Relaxed surfaces of GaLiZn2O4 (I-42m)

Miller indices refer to the conventional cell with roughly a = 4.5 Å, c = 8.8 Å. A slab's termination, or an adsorbate's site, needn't be the most stable one. Unless it was free, the lattice is the bulk crystal's, which may come from another functional.

A (110) slab (4 Ga, 4 Li, 16 O and 8 Zn atoms), relaxed in r2SCAN with the first 16 atoms held:
32
Lattice="5.4617 0 0 -1.741 5.1768 0 0 0 25.2936" pbc="T T F"
Ga 0 0 10.218
O 0.018 1.854 10.218
Li 1.86 2.588 10.218
O 1.969 4.568 10.218
O -0.874 4.554 11.734
Zn 2.731 0 11.811
Zn -0.871 2.588 11.811
O 2.727 1.965 11.888
Li 0 0 13.405
O 0.108 1.98 13.405
Ga 1.86 2.588 13.405
O 1.879 4.443 13.405
O 2.727 1.965 14.922
Zn 2.731 0 14.999
Zn -0.871 2.588 14.999
O -0.874 4.554 15.076
Li 5.376 0.062 7.128
O 0.117 1.908 7.051
O 1.95 4.458 7.051
Ga 1.646 2.742 7.301
O 2.737 1.958 8.537
Zn 2.734 0.011 8.588
Zn 4.582 2.582 8.588
O -0.86 4.543 8.707
Ga 5.452 0.007 16.593
O 0.03 1.855 16.607
O 1.972 4.557 16.607
Li 1.829 2.611 16.709
Zn 2.596 0.179 17.999
Zn 4.379 2.659 17.999
O -0.829 4.521 18.056
O 2.728 1.964 18.308

A (101) slab (6 Ga, 6 Li, 24 O and 12 Zn atoms), relaxed in r2SCAN:
48
Lattice="4.5079 0 0 0 9.9498 0 0 0 26.1161" pbc="T T F"
Li 0.088 3.999 7.251
O 0.818 7.191 7.482
O 3.442 2.648 7.613
Zn 4.301 1.1 8.229
Zn 2.082 6.199 8.325
O 1.254 4.424 8.612
O 3.493 9.409 8.582
Ga 4.498 7.918 8.906
Ga 2.317 2.972 9.028
O 1.242 1.515 9.453
O 3.435 6.488 9.588
Zn 2.232 9.843 10.003
Zn 0.011 4.93 10.098
O 1.068 8.338 10.411
O 3.361 3.405 10.512
Li 0.031 1.915 11.058
Li 2.261 6.923 11.124
O 3.34 0.416 11.573
O 1.093 5.415 11.657
Zn 0.011 8.841 11.989
Zn 2.274 3.897 12.073
O 1.205 2.323 12.568
O 3.45 7.318 12.638
Ga 2.274 0.872 13.016
Ga 0.02 5.883 13.1
O 3.459 4.432 13.548
O 1.196 9.387 13.478
Zn 0.02 2.858 14.043
Zn 2.265 7.864 14.127
O 3.347 1.34 14.459
O 1.086 6.339 14.544
Li 0.007 9.782 14.992
Li 2.285 4.841 15.058
O 1.107 3.35 15.604
O 3.322 8.367 15.705
Zn 2.265 1.825 16.018
Zn 4.486 6.862 16.113
O 1.181 0.267 16.528
O 3.496 5.24 16.664
Ga 0.063 3.783 17.088
Ga 2.244 8.788 17.21
O 3.508 2.331 17.504
O 1.239 7.296 17.534
Zn 4.336 0.556 17.791
Zn 2.047 5.655 17.887
O 1.188 4.107 18.503
O 3.072 9.514 18.634
Li 2.342 2.756 18.865

A (102) slab (7 Ga, 7 Li, 28 O and 14 Zn atoms), relaxed in r2SCAN:
56
Lattice="4.5079 0 0 0 12.6476 0 0 0 23.68" pbc="T T F"
O 1.144 3.097 7.046
O 1.235 6.37 7.046
Li 2.117 1.576 7.116
O 1.299 9.413 7.15
O 1.095 0.006 7.158
Zn 2.005 4.67 7.274
Ga 2.096 7.837 7.413
Zn 2.084 11.128 7.359
Zn 4.506 3.136 8.549
Ga 0.022 0.046 8.627
Li 4.504 6.242 8.645
O 3.424 7.894 8.644
O 3.411 1.5 8.665
O 3.332 4.736 8.745
Zn 0.025 9.51 8.701
O 3.487 11.122 8.662
Zn 2.237 1.58 10.228
O 1.08 12.621 10.178
O 1.148 3.208 10.252
Ga 2.262 4.679 10.265
O 1.21 6.232 10.256
Zn 2.303 7.842 10.341
O 1.143 9.436 10.323
Li 2.298 11.074 10.28
Li 4.5 3.11 11.84
O 3.315 4.709 11.79
Ga 0.068 9.434 11.84
O 3.506 10.945 11.826
Zn 0.034 12.642 11.829
O 3.315 1.512 11.89
Zn 0.034 6.226 11.851
O 3.506 7.924 11.854
Zn 2.303 11.027 13.339
Ga 2.262 1.542 13.415
O 1.148 3.013 13.428
Li 2.298 7.794 13.4
O 1.143 9.433 13.357
O 1.21 12.636 13.424
Zn 2.237 4.641 13.452
O 1.08 6.248 13.502
O 3.332 1.485 14.935
O 3.411 4.721 15.015
O 3.487 7.746 15.018
Zn 0.025 9.359 14.979
O 3.424 10.974 15.036
Li 4.504 12.626 15.035
Zn 4.506 3.085 15.131
Ga 0.022 6.175 15.053
Zn 2.084 7.74 16.321
Ga 2.096 11.032 16.267
Zn 2.005 1.551 16.406
O 1.095 6.215 16.522
O 1.299 9.455 16.53
O 1.144 3.124 16.634
Li 2.117 4.645 16.564
O 1.235 12.499 16.634

A (112) slab (4 Ga, 4 Li, 16 O and 8 Zn atoms), relaxed in r2SCAN with the first 12 atoms held:
32
Lattice="5.4617 0 0 0 6.3751 0 0 0 24.3026" pbc="T T F"
Ga 1.741 0 10.241
Zn 4.472 1.594 10.241
Li 1.741 3.188 10.241
Zn 4.472 4.781 10.241
O 1.723 0 12.096
O 4.476 1.671 12.207
O 1.633 3.188 12.221
O 4.476 4.704 12.207
Li 5.342 0 12.83
Zn 2.612 1.594 12.83
Ga 5.342 3.188 12.83
Zn 2.612 4.781 12.83
O 2.925 1.625 7.11
O 0.028 3.188 7.117
O 2.925 4.75 7.11
Ga 3.727 3.188 7.606
Li 3.472 0 7.699
Zn 1.197 1.829 7.689
Zn 1.197 4.547 7.689
O 3.605 3.188 9.521
O 0.861 1.485 9.572
O 0.861 4.89 9.572
O 3.497 0 9.671
O 2.543 1.639 14.729
O 2.543 4.736 14.729
O 5.366 3.188 14.78
O 4.881 0 14.972
Li 3.479 3.188 15.145
Ga 3.095 0 15.455
Zn 0.695 1.452 15.47
Zn 0.695 4.923 15.47
O 1.618 0 16.59

A (110) slab (8 Ga, 8 Li, 32 O and 16 Zn atoms), relaxed in r2SCAN:
64
Lattice="6.3751 0 0 0 8.8701 0 0 0 26.8103" pbc="T T F"
Li 0 0.123 7.149
O 1.615 0.944 7.117
O 4.76 0.944 7.117
Ga 3.188 0.219 7.3
O 3.188 7.383 8.035
Zn 1.498 2.407 8.416
Zn 4.877 2.407 8.416
O 0 3.483 8.625
O 3.188 3.32 8.723
O 0 7.715 8.677
Zn 1.599 6.688 8.804
Zn 4.776 6.688 8.804
Ga 0 0.037 10.198
O 1.536 1.029 10.167
O 4.839 1.029 10.167
Li 0 4.407 10.188
Ga 3.188 4.359 10.201
O 1.7 5.496 10.254
O 4.675 5.496 10.254
Li 3.188 0.186 10.445
Zn 1.582 2.205 11.738
Zn 4.794 2.205 11.738
O 0 7.778 11.689
O 3.188 3.35 11.76
O 0 3.358 11.897
Zn 1.592 6.645 11.867
Zn 4.783 6.645 11.867
O 3.188 7.796 11.89
O 1.669 1.059 13.369
O 4.706 1.059 13.369
Ga 0 4.431 13.395
Li 3.188 4.418 13.424
O 1.518 5.494 13.441
O 4.857 5.494 13.441
Li 0 8.853 13.386
Ga 3.188 8.866 13.415
Zn 1.595 2.21 14.943
Zn 4.78 2.21 14.943
O 0 3.361 14.921
O 3.188 7.793 14.914
O 0 7.785 15.05
O 3.188 3.343 15.122
Zn 1.606 6.64 15.072
Zn 4.769 6.64 15.072
Li 0 4.621 16.365
O 1.488 1.061 16.556
O 4.887 1.061 16.556
Ga 3.188 4.472 16.612
O 1.651 5.464 16.644
O 4.724 5.464 16.644
Ga 0 8.794 16.609
Li 3.188 8.842 16.622
Zn 1.588 2.253 18.007
Zn 4.787 2.253 18.007
O 3.188 3.28 18.134
O 0 7.755 18.087
O 3.188 7.918 18.185
Zn 1.69 6.842 18.394
Zn 4.685 6.842 18.394
O 0 2.948 18.775
Ga 0 4.654 19.51
Li 3.188 4.558 19.661
O 1.573 5.379 19.693
O 4.802 5.379 19.693
